Relaxed structures: Na2ZnTaO4

One point defect at a time was put into Na2ZnTaO4: Ta vacancy; Na-on-Zn antisite. The perfect cell has 32 atoms. Its lattice was held, and the atoms relaxed.

Na2ZnTaO4 (P-6m2), relaxed in r2SCAN (VASP):
{"group": "P-6m2", "cell": {"a": 3.517, "c": 10.25}, "sites": [["Na", "2h", "1/3", "2/3", 0.2363], ["O", "1c", "1/3", "2/3", 0], ["O", "1d", "1/3", "2/3", 0.5], ["O", "2g", 0, 0, 0.3141], ["Ta", "1b", 0, 0, 0.5], ["Zn", "1a", 0, 0, 0]]}

A neutral Ta vacancy in Na2ZnTaO4 (P-6m2), 32-atom cell, relaxed in r2SCAN (VASP):
{"group": "P-6m2", "cell": {"a": 7.034, "c": 10.25}, "sites": [["Na", "2h", "1/3", "2/3", 0.2285], ["Na", "6n", 0.3336, 0.1668, 0.2365], ["O", "1c", "1/3", "2/3", 0], ["O", "1d", "1/3", "2/3", 0.5], ["O", "2i", "2/3", "1/3", 0.1777], ["O", "3j", 0.2987, 0.1494, 0], ["O", "3k", 0.302, 0.151, 0.5], ["O", "6n", 0.1717, 0.3434, 0.3156], ["Ta", "3k", 0.1637, 0.3274, 0.5], ["Zn", "1e", "2/3", "1/3", 0], ["Zn", "3j", 0.1644, 0.3288, 0]]}

A neutral Ta vacancy in Na2ZnTaO4 (P-6m2), 32-atom cell, relaxed in PBE (Quantum ESPRESSO):
{"group": "P-6m2", "cell": {"a": 7.089, "c": 10.602}, "sites": [["Na", "2i", "2/3", "1/3", 0.2298], ["Na", "6n", 0.1664, 0.3329, 0.2382], ["O", "1e", "2/3", "1/3", 0], ["O", "1f", "2/3", "1/3", 0.5], ["O", "2g", 0, 0, 0.1733], ["O", "3j", 0.1842, 0.3684, 0], ["O", "3k", 0.1826, 0.3652, 0.5], ["O", "6n", 0.5052, 0.0105, 0.3206], ["Ta", "3k", 0.0064, 0.5032, 0.5], ["Zn", "1a", 0, 0, 0], ["Zn", "3j", 0.0051, 0.5026, 0]]}

A neutral Na-on-Zn antisite in Na2ZnTaO4 (P-6m2), 32-atom cell, relaxed in r2SCAN (VASP):
{"group": "P-6m2", "cell": {"a": 7.034, "c": 10.25}, "sites": [["Na", "1a", 0, 0, 0], ["Na", "2i", "2/3", "1/3", 0.2379], ["Na", "6n", 0.1677, 0.3354, 0.2318], ["O", "1e", "2/3", "1/3", 0], ["O", "1f", "2/3", "1/3", 0.5], ["O", "2g", 0, 0, 0.3139], ["O", "3j", 0.1807, 0.3614, 0], ["O", "3k", 0.1634, 0.3268, 0.5], ["O", "6n", 0, 0.5, 0.3146], ["Ta", "1b", 0, 0, 0.5], ["Ta", "3k", 0.0122, 0.5061, 0.5], ["Zn", "3j", 0.0063, 0.5032, 0]]}

A neutral Na-on-Zn antisite in Na2ZnTaO4 (P-6m2), 32-atom cell, relaxed in PBE (Quantum ESPRESSO):
{"group": "P-6m2", "cell": {"a": 7.089, "c": 10.602}, "sites": [["Na", "1a", 0, 0, 0], ["Na", "2i", "2/3", "1/3", 0.2385], ["Na", "6n", 0.1682, 0.3365, 0.2337], ["O", "1e", "2/3", "1/3", 0], ["O", "1f", "2/3", "1/3", 0.5], ["O", "2g", 0, 0, 0.3193], ["O", "3j", 0.1803, 0.3606, 0], ["O", "3k", 0.1635, 0.327, 0.5], ["O", "6n", 0.5002, 0.0005, 0.3201], ["Ta", "1b", 0, 0, 0.5], ["Ta", "3k", 0.0111, 0.5055, 0.5], ["Zn", "3j", 0.0065, 0.5033, 0]]}
